Relaxed structures from a DFT study of an adlayer of CH on Si-terminated hexagonal MoSi2(10-11)

They can include metastable forms and reference structures, such as a clean host or a free molecule. Learned potentials proposed many of the starting structures, and made any amorphous part.

A slab (C8H8Mo18Si42), relaxed in rev-vdW-DF2 with the first 27 atoms held:
76
Lattice="10.3614 0 0 -1.1248 10.3002 0 0 0 22.5" pbc="T T F"
Si 4.466 0.665 6
Si 9.451 2.389 6.018
Si 7.545 4.098 6
Si 2.169 5.822 6.018
Si 0.262 7.532 6
Si 5.248 9.255 6.018
Si 1.502 1.751 6.596
Si 4.58 5.184 6.596
Si 7.659 8.617 6.596
Si 7.383 1.099 7.139
Mo 5.476 2.832 7.148
Si 0.1 4.532 7.139
Mo 8.555 6.265 7.148
Si 3.179 7.965 7.139
Mo 1.273 9.699 7.148
Mo 9.818 0.487 7.717
Mo 2.536 3.92 7.717
Mo 5.614 7.354 7.717
Si 3.408 1.566 8.296
Mo 8.417 3.292 8.287
Si 6.487 4.999 8.296
Mo 1.134 6.726 8.287
Si -0.796 8.433 8.296
Mo 4.213 10.159 8.287
Si 0.491 2.657 8.839
Si 3.57 6.09 8.839
Si 6.649 9.524 8.839
Si 1.399 0.353 9.308
Si 6.339 2.133 9.419
Si 4.418 3.816 9.364
Si 7.503 7.241 9.416
Si 2.175 8.971 9.421
Si 9.456 5.554 9.461
Si 8.756 1.462 10.011
Si 4.634 8.323 10.029
Si 1.511 4.911 10.102
Mo 2.36 2.488 10.479
Si 4.289 0.814 10.56
Si 7.402 4.256 10.555
Mo 5.423 5.892 10.553
Si 0.065 7.654 10.559
Mo 8.528 9.411 10.554
Mo 6.733 0.171 11.125
Mo 2.529 7.087 11.095
Mo 9.817 3.56 11.167
Mo 5.239 3.064 11.556
Mo 8.293 6.516 11.638
Mo 1.005 9.911 11.571
Si 0.41 1.292 11.717
Si 7.649 2.548 12.342
Si 3.408 9.358 12.301
Si 3.807 5.014 12.464
Si 0.679 6.22 12.617
Si 4.547 7.268 12.633
Si 7.025 8.355 12.586
Si 8.686 0.404 12.698
Si 2.021 3.507 12.785
C 9.502 2.097 12.914
Si 3.578 1.796 13.001
C 0.443 4.439 13.033
C 5.248 9.036 12.955
Si 6.475 5.305 13.07
Si -0.744 8.858 13.077
C 3.43 0.012 13.434
C 6.55 3.476 13.447
C -0.718 7.053 13.443
H 9.79 2.342 13.941
C 4.847 5.932 13.856
C 7.985 9.415 13.902
H -0.122 4.318 13.966
H 5.276 9.365 14.006
H 6.17 3.134 14.416
H 9.246 6.709 14.405
H 1.947 9.963 14.405
H 4.605 5.912 14.926
H 7.794 9.375 14.981

A slab (C10H10Mo18Si42), relaxed in rev-vdW-DF2 with the first 27 atoms held:
80
Lattice="10.3614 0 0 -1.1248 10.3002 0 0 0 22.5" pbc="T T F"
Si 4.466 0.665 6
Si 9.451 2.389 6.018
Si 7.545 4.098 6
Si 2.169 5.822 6.018
Si 0.262 7.532 6
Si 5.248 9.255 6.018
Si 1.502 1.751 6.596
Si 4.58 5.184 6.596
Si 7.659 8.617 6.596
Si 7.383 1.099 7.139
Mo 5.476 2.832 7.148
Si 0.1 4.532 7.139
Mo 8.555 6.265 7.148
Si 3.179 7.965 7.139
Mo 1.273 9.699 7.148
Mo 9.818 0.487 7.717
Mo 2.536 3.92 7.717
Mo 5.614 7.354 7.717
Si 3.408 1.566 8.296
Mo 8.417 3.292 8.287
Si 6.487 4.999 8.296
Mo 1.134 6.726 8.287
Si -0.796 8.433 8.296
Mo 4.213 10.159 8.287
Si 0.491 2.657 8.839
Si 3.57 6.09 8.839
Si 6.649 9.524 8.839
Si 7.568 7.211 9.347
Si 1.385 0.363 9.36
Si 6.316 2.111 9.412
Si 4.396 3.841 9.426
Si 9.472 5.513 9.422
Si 2.137 9.007 9.421
Si 8.743 1.438 10.012
Si 4.556 8.319 9.985
Si 1.525 4.89 10.058
Mo 2.351 2.478 10.536
Si 7.301 4.193 10.526
Mo 5.491 5.986 10.513
Si 0.04 7.646 10.515
Si 4.267 0.777 10.581
Mo 8.523 9.395 10.57
Mo 2.526 7.088 11.02
Mo 6.732 0.16 11.137
Mo 9.745 3.579 11.148
Mo 5.159 3.043 11.615
Mo 8.35 6.41 11.614
Si 0.381 1.235 11.731
Si 6.497 8.073 11.675
Mo 1.057 9.819 11.676
Si 7.637 2.431 12.329
Si 3.513 9.383 12.388
Si 0.58 6.605 12.629
Si 4.435 7.004 12.632
Si 1.316 4.063 12.729
Si 8.672 0.248 12.808
C -0.487 5.068 12.839
C 2.332 5.707 12.842
C 9.482 2.046 12.922
C 5.25 8.831 12.94
Si 3.378 1.847 12.998
Si 6.481 5.217 13.018
Si 8.961 8.45 13.104
Si 3.816 4.447 13.224
C 6.591 3.413 13.438
C 0.415 8.255 13.409
C 3.543 0.079 13.48
H 9.422 4.818 13.811
H 9.762 2.34 13.943
H 2.333 6.043 13.909
C 2.467 3.187 13.998
C 4.931 5.81 13.992
H 5.597 9.041 13.957
C 8.011 9.52 14.189
H 6.273 3.11 14.443
H 0.792 8.48 14.414
H 2.058 10.037 14.455
H 2.217 3.105 15.067
H 4.966 6.081 15.056
H 8.223 9.794 15.224

A slab (C10H10Mo18Si42), relaxed in rev-vdW-DF2 with the first 27 atoms held:
80
Lattice="10.3614 0 0 -1.1248 10.3002 0 0 0 22.5" pbc="T T F"
Si 4.466 0.665 6
Si 9.451 2.389 6.018
Si 7.545 4.098 6
Si 2.169 5.822 6.018
Si 0.262 7.532 6
Si 5.248 9.255 6.018
Si 1.502 1.751 6.596
Si 4.58 5.184 6.596
Si 7.659 8.617 6.596
Si 7.383 1.099 7.139
Mo 5.476 2.832 7.148
Si 0.1 4.532 7.139
Mo 8.555 6.265 7.148
Si 3.179 7.965 7.139
Mo 1.273 9.699 7.148
Mo 9.818 0.487 7.717
Mo 2.536 3.92 7.717
Mo 5.614 7.354 7.717
Si 3.408 1.566 8.296
Mo 8.417 3.292 8.287
Si 6.487 4.999 8.296
Mo 1.134 6.726 8.287
Si -0.796 8.433 8.296
Mo 4.213 10.159 8.287
Si 0.491 2.657 8.839
Si 3.57 6.09 8.839
Si 6.649 9.524 8.839
Si 1.412 0.318 9.399
Si 6.389 2.099 9.416
Si 4.495 3.791 9.375
Si 9.42 5.585 9.414
Si 7.5 7.274 9.408
Si 2.204 8.919 9.442
Si 1.424 4.844 10.039
Si 8.769 1.513 10.061
Si 4.615 8.321 10.103
Si 4.256 0.744 10.495
Mo 2.426 2.486 10.469
Mo 5.417 5.937 10.524
Si 0.025 7.711 10.485
Mo 8.592 9.505 10.539
Si 7.299 4.241 10.556
Mo 6.689 0.167 11.08
Mo 2.381 6.961 11.129
Mo 9.684 3.726 11.216
Mo 8.382 6.622 11.634
Si 0.468 1.314 11.704
Mo 5.457 2.924 11.678
Si 3.572 4.547 11.837
Mo 1.227 9.78 11.79
Si 1.146 4.818 12.49
Si 4.274 7.077 12.523
Si 6.568 8.391 12.56
Si 3.663 10.019 12.609
Si 8.469 0.594 12.833
C 6.783 1.536 12.815
Si 2.848 2.281 12.842
Si 7.844 3.107 12.797
Si 0.345 7.014 12.756
C 2.814 8.391 12.796
C 9.691 5.33 12.934
C 9.633 2.106 12.983
Si 6.51 5.822 13
Si 8.921 8.773 12.978
C 3.551 0.757 13.539
C 2.49 4.002 13.492
C 6.501 4.086 13.567
C 0.255 8.645 13.588
H 6.278 1.423 13.79
C 5.499 7.208 13.813
H 2.494 8.202 13.83
C 7.499 9.467 13.943
H 10.077 2.317 13.97
H 9.398 5.035 13.955
H 6.034 3.725 14.494
H 2.771 4.449 14.46
H 3.348 0.494 14.588
H 0.599 8.931 14.585
H 5.391 7.559 14.847
H 7.338 9.364 15.021

A slab (C10H10Mo18Si42), relaxed in rev-vdW-DF2 with the first 27 atoms held:
80
Lattice="10.3614 0 0 -1.1248 10.3002 0 0 0 22.5" pbc="T T F"
Si 4.466 0.665 6
Si 9.451 2.389 6.018
Si 7.545 4.098 6
Si 2.169 5.822 6.018
Si 0.262 7.532 6
Si 5.248 9.255 6.018
Si 1.502 1.751 6.596
Si 4.58 5.184 6.596
Si 7.659 8.617 6.596
Si 7.383 1.099 7.139
Mo 5.476 2.832 7.148
Si 0.1 4.532 7.139
Mo 8.555 6.265 7.148
Si 3.179 7.965 7.139
Mo 1.273 9.699 7.148
Mo 9.818 0.487 7.717
Mo 2.536 3.92 7.717
Mo 5.614 7.354 7.717
Si 3.408 1.566 8.296
Mo 8.417 3.292 8.287
Si 6.487 4.999 8.296
Mo 1.134 6.726 8.287
Si -0.796 8.433 8.296
Mo 4.213 10.159 8.287
Si 0.491 2.657 8.839
Si 3.57 6.09 8.839
Si 6.649 9.524 8.839
Si 1.42 0.349 9.381
Si 6.331 2.129 9.425
Si 4.422 3.83 9.374
Si 9.41 5.547 9.398
Si 7.494 7.267 9.397
Si 2.201 8.962 9.419
Si 8.756 1.457 10.009
Si 1.492 4.838 10.002
Si 4.619 8.336 10.05
Mo 2.387 2.486 10.525
Si 7.346 4.239 10.538
Mo 5.426 5.944 10.525
Si 0.029 7.654 10.523
Si 4.295 0.786 10.571
Mo 8.564 9.433 10.568
Mo 2.443 6.953 11.048
Mo 9.793 3.593 11.114
Mo 6.754 0.218 11.17
Mo 5.181 3.1 11.585
Mo 8.245 6.472 11.579
Si 0.484 1.245 11.724
Mo 1.177 9.81 11.68
Si 0.303 5.886 12.247
Si 7.661 2.54 12.344
Si 3.919 4.973 12.501
Si 7.14 8.359 12.606
Si 3.645 9.893 12.642
Si 8.805 0.407 12.716
Si 1.394 3.765 12.685
Si 4.469 7.409 12.678
C 2.664 8.269 12.695
C 2.132 5.528 12.833
C 9.57 2.164 12.918
Si 6.506 5.341 13.045
C 5.408 8.997 13.006
Si -0.615 8.725 13.107
Si 3.431 2.224 13.204
C 6.579 3.52 13.443
C -0.666 6.892 13.415
C 3.54 0.461 13.627
H 2.233 8.04 13.684
C 4.868 6 13.812
H 2.159 5.91 13.867
C 8.138 9.387 13.906
H 9.831 2.395 13.957
C 2.047 2.949 14.134
H 5.465 9.257 14.081
H 6.191 3.174 14.408
H 9.311 6.53 14.375
H 3.14 0.066 14.567
H 4.643 5.927 14.886
H 1.579 2.42 14.969
H 7.935 9.337 14.984

A slab (C12H12Mo18Si42), relaxed in rev-vdW-DF2 with the first 27 atoms held:
84
Lattice="10.3614 0 0 -1.1248 10.3002 0 0 0 22.5" pbc="T T F"
Si 4.466 0.665 6
Si 9.451 2.389 6.018
Si 7.545 4.098 6
Si 2.169 5.822 6.018
Si 0.262 7.532 6
Si 5.248 9.255 6.018
Si 1.502 1.751 6.596
Si 4.58 5.184 6.596
Si 7.659 8.617 6.596
Si 7.383 1.099 7.139
Mo 5.476 2.832 7.148
Si 0.1 4.532 7.139
Mo 8.555 6.265 7.148
Si 3.179 7.965 7.139
Mo 1.273 9.699 7.148
Mo 9.818 0.487 7.717
Mo 2.536 3.92 7.717
Mo 5.614 7.354 7.717
Si 3.408 1.566 8.296
Mo 8.417 3.292 8.287
Si 6.487 4.999 8.296
Mo 1.134 6.726 8.287
Si -0.796 8.433 8.296
Mo 4.213 10.159 8.287
Si 0.491 2.657 8.839
Si 3.57 6.09 8.839
Si 6.649 9.524 8.839
Si 1.363 0.357 9.369
Si 6.358 2.103 9.397
Si 9.484 5.52 9.415
Si 7.554 7.191 9.378
Si 2.118 9.01 9.418
Si 4.441 3.818 9.493
Si 8.734 1.463 10.039
Si 1.531 4.89 10.015
Si 4.527 8.279 9.965
Si 4.222 0.765 10.549
Mo 5.509 5.977 10.523
Si -0.018 7.707 10.502
Mo 2.365 2.497 10.551
Si 7.328 4.218 10.564
Mo 8.447 9.441 10.566
Mo 2.475 7.106 11.012
Mo 6.643 0.08 11.074
Mo 9.794 3.643 11.169
Si 0.344 1.285 11.736
Mo 5.397 2.914 11.701
Mo 8.457 6.383 11.736
Si 6.515 8.075 11.658
Mo 0.976 9.868 11.689
Si 3.429 9.294 12.313
Si 1.734 4.146 12.508
Si 4.375 6.962 12.567
Si 7.798 2.931 12.665
C 9.741 5.064 12.719
Si 0.436 6.976 12.693
C 6.776 1.351 12.76
C 5.201 8.774 12.847
Si 8.546 0.48 12.927
Si 3.411 1.83 12.937
C 1.955 5.97 12.918
C 9.567 2.158 12.986
C 3.572 0.071 13.441
Si 4.325 4.243 13.39
C 0.09 8.568 13.528
Si 6.625 5.751 13.595
H 6.277 1.106 13.712
C 6.633 3.904 13.69
H 9.787 4.826 13.794
Si 8.635 8.418 13.837
H 2.353 6.127 13.931
H 5.482 9.073 13.862
H 9.99 2.364 13.981
C 2.729 3.305 13.954
C 4.793 5.972 14.069
C 8.046 6.722 14.158
H 0.649 8.818 14.442
C 7.719 9.836 14.405
H 2.123 10.061 14.44
H 6.451 3.442 14.679
H 8.767 6.087 14.694
H 2.354 3.329 14.99
H 4.538 6.292 15.092
H 6.948 9.696 15.171

A slab (C12H12Mo18Si42), relaxed in rev-vdW-DF2 with the first 27 atoms held:
84
Lattice="10.3614 0 0 -1.1248 10.3002 0 0 0 22.5" pbc="T T F"
Si 4.466 0.665 6
Si 9.451 2.389 6.018
Si 7.545 4.098 6
Si 2.169 5.822 6.018
Si 0.262 7.532 6
Si 5.248 9.255 6.018
Si 1.502 1.751 6.596
Si 4.58 5.184 6.596
Si 7.659 8.617 6.596
Si 7.383 1.099 7.139
Mo 5.476 2.832 7.148
Si 0.1 4.532 7.139
Mo 8.555 6.265 7.148
Si 3.179 7.965 7.139
Mo 1.273 9.699 7.148
Mo 9.818 0.487 7.717
Mo 2.536 3.92 7.717
Mo 5.614 7.354 7.717
Si 3.408 1.566 8.296
Mo 8.417 3.292 8.287
Si 6.487 4.999 8.296
Mo 1.134 6.726 8.287
Si -0.796 8.433 8.296
Mo 4.213 10.159 8.287
Si 0.491 2.657 8.839
Si 3.57 6.09 8.839
Si 6.649 9.524 8.839
Si 7.559 7.204 9.332
Si 1.387 0.347 9.365
Si 6.344 2.131 9.433
Si 9.474 5.523 9.419
Si 2.141 9.008 9.4
Si 4.404 3.823 9.545
Si 8.752 1.496 10.031
Si 4.514 8.299 9.965
Si 1.531 4.879 10.095
Si 4.234 0.738 10.52
Mo 2.366 2.438 10.495
Mo 5.474 5.989 10.548
Si 0.001 7.671 10.495
Si 7.27 4.199 10.594
Mo 8.497 9.46 10.593
Mo 6.704 0.119 11.037
Mo 2.46 7.099 11.009
Mo 9.731 3.668 11.205
Mo 8.324 6.502 11.623
Si 6.489 8.122 11.606
Si 0.437 1.25 11.699
Mo 1.097 9.754 11.682
Mo 5.3 2.905 11.888
Si 4.319 7.273 12.645
C 6.932 1.438 12.688
Si 7.925 2.983 12.732
Si 0.458 6.769 12.663
C 2.628 8.508 12.69
Si 3.726 10.003 12.674
Si 8.669 0.478 12.843
C 2.214 5.742 12.761
Si 2.861 2.067 12.9
Si 1.077 4.271 12.892
C 5.302 8.912 12.886
C 9.691 2.117 12.994
C 9.744 5.225 12.952
Si 6.36 5.576 13.063
Si 8.756 8.561 13.145
Si 3.73 4.567 13.225
C 4.363 1.266 13.528
C 0.19 8.406 13.468
H 6.604 1.194 13.711
C 6.662 3.886 13.659
H 2.377 8.204 13.722
H 2.271 6.148 13.807
H 5.867 9.097 13.822
H 9.203 5.046 13.894
H -0.205 2.28 13.98
C 4.747 6.052 13.984
C 2.263 3.405 14.069
C 7.85 9.686 14.212
H 0.558 8.719 14.453
H 4.575 1.448 14.593
H 6.337 3.567 14.658
H 2.121 3.198 15.137
H 4.744 6.287 15.058
H 8.064 9.922 15.257

A slab (C12H12Mo18Si42), relaxed in rev-vdW-DF2 with the first 27 atoms held:
84
Lattice="10.3614 0 0 -1.1248 10.3002 0 0 0 22.5" pbc="T T F"
Si 4.466 0.665 6
Si 9.451 2.389 6.018
Si 7.545 4.098 6
Si 2.169 5.822 6.018
Si 0.262 7.532 6
Si 5.248 9.255 6.018
Si 1.502 1.751 6.596
Si 4.58 5.184 6.596
Si 7.659 8.617 6.596
Si 7.383 1.099 7.139
Mo 5.476 2.832 7.148
Si 0.1 4.532 7.139
Mo 8.555 6.265 7.148
Si 3.179 7.965 7.139
Mo 1.273 9.699 7.148
Mo 9.818 0.487 7.717
Mo 2.536 3.92 7.717
Mo 5.614 7.354 7.717
Si 3.408 1.566 8.296
Mo 8.417 3.292 8.287
Si 6.487 4.999 8.296
Mo 1.134 6.726 8.287
Si -0.796 8.433 8.296
Mo 4.213 10.159 8.287
Si 0.491 2.657 8.839
Si 3.57 6.09 8.839
Si 6.649 9.524 8.839
Si 1.408 0.337 9.339
Si 4.475 3.808 9.31
Si 6.321 2.071 9.373
Si 9.429 5.538 9.366
Si 7.531 7.244 9.418
Si 2.181 8.93 9.441
Si 1.487 4.9 10.015
Si 8.698 1.476 10.063
Si 4.592 8.346 10.19
Si 4.202 0.76 10.526
Si 7.301 4.161 10.452
Mo 5.446 5.96 10.478
Mo 8.492 9.448 10.528
Mo 2.328 2.581 10.615
Si 0.067 7.682 10.569
Mo 6.619 0.313 11.245
Mo 2.507 6.982 11.219
Mo 9.734 3.709 11.269
Si 0.379 1.303 11.567
Mo 5.228 3.009 11.581
Mo 1.004 9.884 11.636
Mo 8.396 6.327 11.673
Si 3.502 4.693 11.79
Si 6.745 8.303 12.024
Si 0.448 5.8 12.289
Si 7.833 2.547 12.435
Si 3.612 9.461 12.521
Si 1.429 3.647 12.839
Si 6.571 4.958 12.768
Si 9.243 0.018 12.928
C 6.266 1.739 12.88
C 9.543 1.938 12.919
C 2.179 5.456 12.917
Si 4.904 6.582 12.903
C 8.32 4.368 12.958
Si -0.275 8.329 13.032
Si 3.164 1.812 13.079
C 3.564 7.751 13.156
C 6.431 9.706 13.178
C 4.817 4.649 13.349
C 6.748 6.846 13.289
C 3.501 0.075 13.45
C -0.558 6.662 13.521
C -0.625 9.913 13.726
H 6.027 1.5 13.924
H 9.952 2.228 13.897
H 8.806 4.485 13.937
H 2.424 5.722 13.949
H 2.938 7.686 14.056
H 5.85 9.658 14.107
C 2.098 2.721 14.196
H 4.498 4.257 14.327
H 7.137 7.104 14.291
H 1.994 9.993 14.403
H 9.384 6.36 14.481
H 0.924 0.062 14.63
H 1.892 2.621 15.262

A slab (C13H13Mo18Si42), relaxed in rev-vdW-DF2 with the first 27 atoms held:
86
Lattice="10.3614 0 0 -1.1248 10.3002 0 0 0 22.5" pbc="T T F"
Si 4.466 0.665 6
Si 9.451 2.389 6.018
Si 7.545 4.098 6
Si 2.169 5.822 6.018
Si 0.262 7.532 6
Si 5.248 9.255 6.018
Si 1.502 1.751 6.596
Si 4.58 5.184 6.596
Si 7.659 8.617 6.596
Si 7.383 1.099 7.139
Mo 5.476 2.832 7.148
Si 0.1 4.532 7.139
Mo 8.555 6.265 7.148
Si 3.179 7.965 7.139
Mo 1.273 9.699 7.148
Mo 9.818 0.487 7.717
Mo 2.536 3.92 7.717
Mo 5.614 7.354 7.717
Si 3.408 1.566 8.296
Mo 8.417 3.292 8.287
Si 6.487 4.999 8.296
Mo 1.134 6.726 8.287
Si -0.796 8.433 8.296
Mo 4.213 10.159 8.287
Si 0.491 2.657 8.839
Si 3.57 6.09 8.839
Si 6.649 9.524 8.839
Si 6.364 2.141 9.405
Si 9.479 5.535 9.404
Si 7.57 7.22 9.359
Si 2.12 9.007 9.43
Si 1.321 0.38 9.534
Si 4.418 3.815 9.472
Si 8.774 1.468 10.029
Si 1.502 4.859 10.02
Si 4.502 8.318 9.977
Si -0.01 7.657 10.533
Mo 8.469 9.398 10.528
Si 4.215 0.761 10.57
Mo 2.383 2.49 10.555
Si 7.307 4.26 10.553
Mo 5.463 6.027 10.55
Mo 2.463 6.995 11.023
Mo 6.661 0.15 11.061
Mo 9.737 3.623 11.076
Si 6.585 8.136 11.599
Mo 5.346 3.049 11.698
Mo 8.404 6.395 11.679
Mo 1.142 9.77 11.822
Si 0.967 1.509 12.611
Si 7.791 2.989 12.575
Si 1.314 4.067 12.641
Si 4.142 4.973 12.624
Si 0.52 6.74 12.648
Si 8.741 0.471 12.72
C 6.812 1.415 12.711
Si 4.448 7.409 12.658
C 2.716 8.304 12.679
Si 3.683 9.881 12.676
C -0.417 5.08 12.753
C 2.363 5.545 12.83
C 5.422 8.996 12.849
C 9.552 2.17 12.873
Si 3.415 2.272 13.083
C 0.2 8.371 13.524
C 3.589 0.523 13.613
C 6.681 3.947 13.614
Si 6.644 5.771 13.598
H 6.476 1.213 13.743
H 9.558 4.764 13.733
H 2.403 8.056 13.706
Si 8.73 8.378 13.711
H 5.912 9.203 13.815
H 9.621 2.491 13.933
C 1.772 2.756 13.86
H 2.339 5.902 13.883
C 4.866 6.184 13.942
C 8.076 6.731 14.115
C 7.908 9.879 14.244
H 6.302 3.441 14.515
H 0.71 8.641 14.463
H 3.243 0.188 14.599
H 8.829 6.124 14.633
H 1.566 2.712 14.94
H 4.507 6.199 14.982
H 7.331 9.925 15.174

A slab (C13H13Mo18Si42), relaxed in rev-vdW-DF2 with the first 27 atoms held:
86
Lattice="10.3614 0 0 -1.1248 10.3002 0 0 0 22.5" pbc="T T F"
Si 4.466 0.665 6
Si 9.451 2.389 6.018
Si 7.545 4.098 6
Si 2.169 5.822 6.018
Si 0.262 7.532 6
Si 5.248 9.255 6.018
Si 1.502 1.751 6.596
Si 4.58 5.184 6.596
Si 7.659 8.617 6.596
Si 7.383 1.099 7.139
Mo 5.476 2.832 7.148
Si 0.1 4.532 7.139
Mo 8.555 6.265 7.148
Si 3.179 7.965 7.139
Mo 1.273 9.699 7.148
Mo 9.818 0.487 7.717
Mo 2.536 3.92 7.717
Mo 5.614 7.354 7.717
Si 3.408 1.566 8.296
Mo 8.417 3.292 8.287
Si 6.487 4.999 8.296
Mo 1.134 6.726 8.287
Si -0.796 8.433 8.296
Mo 4.213 10.159 8.287
Si 0.491 2.657 8.839
Si 3.57 6.09 8.839
Si 6.649 9.524 8.839
Si 1.399 0.345 9.375
Si 6.375 2.123 9.397
Si 9.468 5.539 9.396
Si 7.542 7.202 9.356
Si 2.141 8.953 9.443
Si 4.459 3.809 9.466
Si 8.742 1.478 10.034
Si 1.492 4.871 9.999
Si 4.498 8.294 10.007
Mo 2.405 2.463 10.441
Si 4.234 0.727 10.507
Si 7.297 4.256 10.544
Si -0.03 7.688 10.495
Mo 5.456 5.987 10.595
Mo 8.487 9.491 10.591
Mo 6.659 0.163 11.055
Mo 2.401 7.023 11.133
Mo 9.737 3.673 11.152
Si 6.538 8.177 11.592
Si 0.44 1.286 11.705
Mo 5.507 2.928 11.741
Mo 8.422 6.475 11.709
Mo 1.096 9.843 11.753
Si 1.365 4.552 12.422
Si 3.642 9.937 12.633
C 6.914 1.494 12.743
C 9.441 5.009 12.711
Si 4.313 7.346 12.679
Si 3.104 2.252 12.764
Si 7.96 3.049 12.759
Si 4.133 4.722 12.808
Si 0.135 7.323 12.812
C 2.603 8.449 12.75
C 5.321 8.941 12.846
Si 8.629 0.575 12.928
C 9.72 2.192 12.969
C 1.491 6.213 13.113
Si 6.573 5.837 13.521
C 3.672 0.755 13.567
C 2.598 3.791 13.613
C 6.691 4 13.64
C -0.108 8.938 13.612
H 6.433 1.316 13.721
H 9.531 4.864 13.8
H 2.25 8.285 13.78
H 5.778 9.148 13.826
H -0.153 2.416 13.931
C 4.751 6.114 13.978
H 2.112 6.294 14.01
Si 8.469 8.659 13.988
C 7.965 6.902 14.091
H 0.462 9.248 14.501
C 7.595 10.083 14.546
H 3.439 0.561 14.624
H 6.298 3.528 14.556
H 2.444 4.007 14.681
H 8.685 6.302 14.672
H 4.497 6.177 15.048
H 6.747 10.076 15.237

A slab (C13H13Mo18Si42), relaxed in rev-vdW-DF2 with the first 27 atoms held:
86
Lattice="10.3614 0 0 -1.1248 10.3002 0 0 0 22.5" pbc="T T F"
Si 4.466 0.665 6
Si 9.451 2.389 6.018
Si 7.545 4.098 6
Si 2.169 5.822 6.018
Si 0.262 7.532 6
Si 5.248 9.255 6.018
Si 1.502 1.751 6.596
Si 4.58 5.184 6.596
Si 7.659 8.617 6.596
Si 7.383 1.099 7.139
Mo 5.476 2.832 7.148
Si 0.1 4.532 7.139
Mo 8.555 6.265 7.148
Si 3.179 7.965 7.139
Mo 1.273 9.699 7.148
Mo 9.818 0.487 7.717
Mo 2.536 3.92 7.717
Mo 5.614 7.354 7.717
Si 3.408 1.566 8.296
Mo 8.417 3.292 8.287
Si 6.487 4.999 8.296
Mo 1.134 6.726 8.287
Si -0.796 8.433 8.296
Mo 4.213 10.159 8.287
Si 0.491 2.657 8.839
Si 3.57 6.09 8.839
Si 6.649 9.524 8.839
Si 9.484 5.514 9.34
Si 6.356 2.122 9.407
Si 7.555 7.223 9.377
Si 2.143 9 9.418
Si 1.333 0.372 9.503
Si 4.421 3.825 9.46
Si 8.77 1.452 10.046
Si 1.495 4.841 10.04
Si 4.547 8.319 9.99
Mo 2.38 2.463 10.546
Si 7.298 4.22 10.498
Si 0.025 7.59 10.483
Si 4.215 0.765 10.551
Mo 5.514 6.033 10.639
Mo 8.516 9.329 10.561
Mo 2.473 6.998 10.993
Mo 6.641 0.162 11.087
Mo 9.707 3.666 11.107
Mo 8.492 6.29 11.563
Mo 5.289 3.092 11.712
Mo 1.143 9.765 11.813
Si 6.78 8.13 11.997
Si 0.907 1.58 12.541
Si 3.893 5.031 12.482
Si 7.718 3.061 12.587
C 2.717 8.357 12.619
Si 0.462 6.709 12.677
Si 4.431 7.455 12.654
Si 3.673 9.936 12.683
Si 8.428 0.639 12.833
C 6.676 1.511 12.767
Si 1.078 4.129 12.825
C 2.113 5.639 12.834
C 9.475 2.189 12.855
C 9.778 5.106 12.904
C 5.363 9.056 12.946
Si 9.189 9.242 13.024
Si 3.338 2.311 13.072
Si 6.288 5.734 13.282
C 7.544 7.036 13.346
C 0.273 8.316 13.538
C 3.524 0.551 13.585
C 6.598 3.998 13.622
H 2.434 8.078 13.646
H 6.235 1.335 13.763
H 9.198 4.932 13.824
H 9.583 2.499 13.916
C 1.69 2.757 13.886
H 2.282 5.99 13.873
C 4.598 6.133 13.904
H 5.778 9.26 13.945
C 8.032 9.986 14.162
H 8.061 7.321 14.27
H 6.233 3.541 14.55
H 3.185 0.2 14.569
H 0.64 8.521 14.553
H 1.49 2.602 14.957
H 4.271 6.104 14.952
H 7.796 9.76 15.201

A slab (C14H14Mo18Si42), relaxed in rev-vdW-DF2 with the first 27 atoms held:
88
Lattice="10.3614 0 0 -1.1248 10.3002 0 0 0 22.5" pbc="T T F"
Si 4.466 0.665 6
Si 9.451 2.389 6.018
Si 7.545 4.098 6
Si 2.169 5.822 6.018
Si 0.262 7.532 6
Si 5.248 9.255 6.018
Si 1.502 1.751 6.596
Si 4.58 5.184 6.596
Si 7.659 8.617 6.596
Si 7.383 1.099 7.139
Mo 5.476 2.832 7.148
Si 0.1 4.532 7.139
Mo 8.555 6.265 7.148
Si 3.179 7.965 7.139
Mo 1.273 9.699 7.148
Mo 9.818 0.487 7.717
Mo 2.536 3.92 7.717
Mo 5.614 7.354 7.717
Si 3.408 1.566 8.296
Mo 8.417 3.292 8.287
Si 6.487 4.999 8.296
Mo 1.134 6.726 8.287
Si -0.796 8.433 8.296
Mo 4.213 10.159 8.287
Si 0.491 2.657 8.839
Si 3.57 6.09 8.839
Si 6.649 9.524 8.839
Si 7.578 7.226 9.338
Si 6.359 2.124 9.381
Si 9.486 5.54 9.374
Si 2.121 8.987 9.428
Si 1.341 0.376 9.508
Si 4.421 3.801 9.517
Si 8.781 1.437 10.024
Si 1.508 4.855 10.017
Si 4.507 8.308 9.968
Si 7.3 4.238 10.491
Si 0.003 7.623 10.521
Mo 8.487 9.362 10.534
Si 4.186 0.743 10.557
Mo 2.392 2.489 10.589
Mo 5.442 5.99 10.676
Mo 9.734 3.627 11.014
Mo 2.464 6.995 11.022
Mo 6.638 0.19 11.092
Mo 8.414 6.372 11.622
Si 6.565 8.15 11.568
Mo 5.444 3 11.783
Mo 1.11 9.731 11.787
Si 0.769 1.453 12.429
Si 7.795 3.08 12.535
Si 1.247 4.008 12.651
C -0.481 5.089 12.699
Si 0.543 6.713 12.666
Si 4.448 7.482 12.669
C 2.713 8.32 12.665
Si 3.644 9.912 12.675
Si 8.445 0.597 12.784
C 6.693 1.536 12.792
C 9.415 2.193 12.775
Si 4.032 5.056 12.822
C 2.22 5.562 12.908
C 5.451 9.034 12.862
Si 3.088 2.181 13.184
Si 6.548 5.886 13.505
C 0.178 8.353 13.498
C 3.46 0.457 13.583
C 4.312 3.416 13.586
C 6.822 4.09 13.604
Si 8.699 8.434 13.591
H 9.486 4.789 13.684
H 2.39 8.072 13.688
H 6.294 1.366 13.809
H 9.556 2.541 13.817
C 1.437 2.61 13.849
H 5.913 9.208 13.851
H 2.213 5.889 13.975
C 4.817 6.311 14.008
C 8.017 6.81 13.964
C 7.951 9.972 14.176
H 0.675 8.635 14.441
H 6.569 3.591 14.549
H 8.732 6.199 14.53
H 3.151 0.05 14.555
H 4.747 3.429 14.592
H 9.785 0.264 14.781
H 1.134 2.534 14.904
H 4.514 6.391 15.063
